Relaxed surfaces of LuScO2H2 (P-4m2)

Miller indices refer to the conventional cell with roughly a = 3.5 Å, c = 5.0 Å. A slab's termination, or an adsorbate's site, needn't be the most stable one. Unless it was free, the lattice is the bulk crystal's, which may come from another functional.

A (100) slab (16 H, 8 Lu, 16 O and 8 Sc atoms), relaxed in r2SCAN:
48
Lattice="3.5489 0 0 0 10.0534 0 0 0 29.4355" pbc="T T F"
H 0 1.097 7.454
O 0 3.623 7.721
Sc 1.774 2.616 7.87
H 1.774 8.903 9.078
Lu 0 0.061 9.432
H 1.774 3.749 9.44
Lu 0 5.031 9.423
O 1.774 1.39 9.474
O 1.774 6.236 9.493
Sc 1.774 7.481 11.065
O 0 8.719 11.096
H 0 1.215 11.166
Sc 1.774 2.548 11.243
O 0 3.688 11.187
H 0 6.275 11.198
O 1.774 1.363 12.95
O 1.774 6.402 12.939
H 1.774 8.848 12.943
Lu 0 10.028 12.935
H 1.774 3.828 12.951
Lu 0 5.062 12.954
H 0 1.212 14.706
Sc 1.774 2.519 14.739
O 0 3.666 14.721
H 0 6.239 14.729
Sc 1.774 7.546 14.697
O 0 8.692 14.714
Lu 0 0.035 16.481
O 1.774 1.375 16.496
H 1.774 3.821 16.493
Lu 0 5.001 16.501
O 1.774 6.39 16.486
H 1.774 8.854 16.484
H 0 1.249 18.237
Sc 1.774 7.574 18.192
O 0 8.715 18.249
O 0 3.693 18.339
H 0 6.242 18.27
Sc 1.774 2.454 18.37
O 1.774 1.21 19.942
Lu 0 0.005 20.013
Lu 0 5.087 20.003
O 1.774 6.417 19.962
H 1.774 8.776 19.996
H 1.774 3.877 20.357
Sc 1.774 7.643 21.565
O 0 8.65 21.715
H 0 6.123 21.982

A (100) slab (8 H, 4 Lu, 8 O and 4 Sc atoms), relaxed in r2SCAN with the first 12 atoms held:
24
Lattice="3.5489 0 0 0 5.0267 0 0 0 27.6611" pbc="T T F"
Lu 0 0 11.169
O 1.774 1.366 11.169
H 1.774 3.82 11.169
H 0 1.207 12.943
Sc 1.774 2.513 12.943
O 0 3.661 12.943
Lu 0 0 14.718
O 1.774 1.366 14.718
H 1.774 3.82 14.718
H 0 1.207 16.492
Sc 1.774 2.513 16.492
O 0 3.661 16.492
H 1.774 3.909 7.088
Lu 0 0.083 7.71
O 1.774 1.284 7.784
O 0 3.708 9.326
H 0 1.24 9.431
Sc 1.774 2.48 9.365
O 1.774 1.323 18.256
H 1.774 3.783 18.258
Lu 0 5.012 18.35
Sc 1.774 2.549 19.847
O 0 3.54 19.927
H 0 1.177 20.279

A (101) slab (10 H, 5 Lu, 10 O and 5 Sc atoms), relaxed in r2SCAN with the first 10 atoms held:
30
Lattice="3.5489 0 0 0 6.1532 0 0 0 28.3782" pbc="T T F"
O 0 6.073 11.935
O 1.774 3.176 12.061
H 0 2.022 13.418
H 1.774 5.18 13.476
Lu 0 0.013 14.172
Sc 1.774 3.089 14.172
O 0 4.027 14.834
O 1.774 1.129 14.96
H 0 6.128 16.317
H 1.774 3.134 16.375
H 0 6.13 7.43
H 1.774 3.117 7.465
Sc 1.774 1.012 8.542
Lu 0 4.119 8.469
O 0 1.978 9.05
O 1.774 5.208 9.179
H 1.774 1.089 10.541
H 0 4.06 10.506
Lu 0 2.069 11.366
Sc 1.774 5.124 11.402
Sc 1.774 1.034 17.221
Lu 0 4.121 17.179
O 0 1.986 17.764
O 1.774 5.226 17.862
H 1.774 1.094 19.226
H 0 4.074 19.218
Lu 0 2.073 20.071
Sc 1.774 5.13 20.055
O 0 6.089 20.604
O 1.774 3.178 20.696

A (201) slab (14 H, 7 Lu, 14 O and 7 Sc atoms), relaxed in r2SCAN with the first 16 atoms held:
42
Lattice="3.5489 0 0 0 10.6614 0 0 0 27.0058" pbc="T T F"
Sc 1.774 0.598 11.401
O 0 1.68 11.783
H 1.774 7.161 11.836
Lu 0 8.299 12.238
H 0 4.106 12.64
O 1.774 9.587 12.693
Sc 1.774 5.338 13.075
H 1.774 1.24 13.51
O 0 6.42 13.457
Lu 0 2.377 13.911
H 0 8.846 14.313
O 1.774 3.666 14.366
Sc 1.774 10.078 14.748
O 0 0.499 15.13
H 1.774 5.98 15.183
Lu 0 7.117 15.585
H 0 0.334 7.32
Sc 1.774 1.682 8.234
H 1.774 8.199 8.231
O 0 2.617 8.462
Lu 0 9.443 8.91
H 0 5.427 9.039
O 1.774 10.655 9.324
Sc 1.774 6.528 9.835
H 1.774 2.349 10.117
O 0 7.631 10.105
Lu 0 3.563 10.492
O 1.774 4.825 10.906
H 0 10.021 10.888
H 0 2.963 15.967
O 1.774 8.395 15.952
Sc 1.774 4.061 16.597
H 1.774 0.002 16.736
O 0 5.275 16.87
Lu 0 1.154 17.262
O 1.774 2.357 17.591
H 0 7.704 17.564
Sc 1.774 8.982 18.049
O 0 9.984 18.403
H 1.774 4.771 18.819
Lu 0 6.169 18.843
O 1.774 7.313 19.237

A (112) slab (12 H, 6 Lu, 12 O and 6 Sc atoms), relaxed in r2SCAN:
36
Lattice="5.0189 0 0 0 7.1033 0 0 0 24.2737" pbc="T T F"
H 1.178 5.361 7.266
H 1.323 1.842 7.478
O 3.936 1.692 7.772
Lu 4.974 3.577 7.825
O 3.812 5.399 7.882
Sc 4.941 7.065 7.897
Lu 2.504 1.783 9.365
Sc 2.544 5.332 9.432
O 1.258 7.026 9.42
H 3.757 0.019 9.532
H 3.747 3.542 9.454
O 1.237 3.647 9.516
H 1.249 1.771 11.212
O 3.751 5.259 11.17
Lu 5.012 0.02 11.284
O 3.749 1.868 11.294
Sc 5.016 3.556 11.291
H 1.221 5.353 11.305
H 3.73 -0.001 12.969
Sc 2.506 1.797 12.983
O 1.239 3.485 12.98
Lu 2.502 5.333 12.989
O 1.242 0.093 13.104
H 3.759 3.581 13.062
H 1.247 5.334 14.741
Sc 0.035 0.02 14.841
O 3.746 1.706 14.758
H 1.237 1.811 14.82
Lu 5.013 3.57 14.909
O 3.767 5.43 14.853
Lu 2.464 1.776 16.449
Sc 2.432 5.391 16.377
O 1.302 7.057 16.391
O 1.427 3.66 16.502
H 3.833 3.51 16.796
H 3.688 7.094 17.008
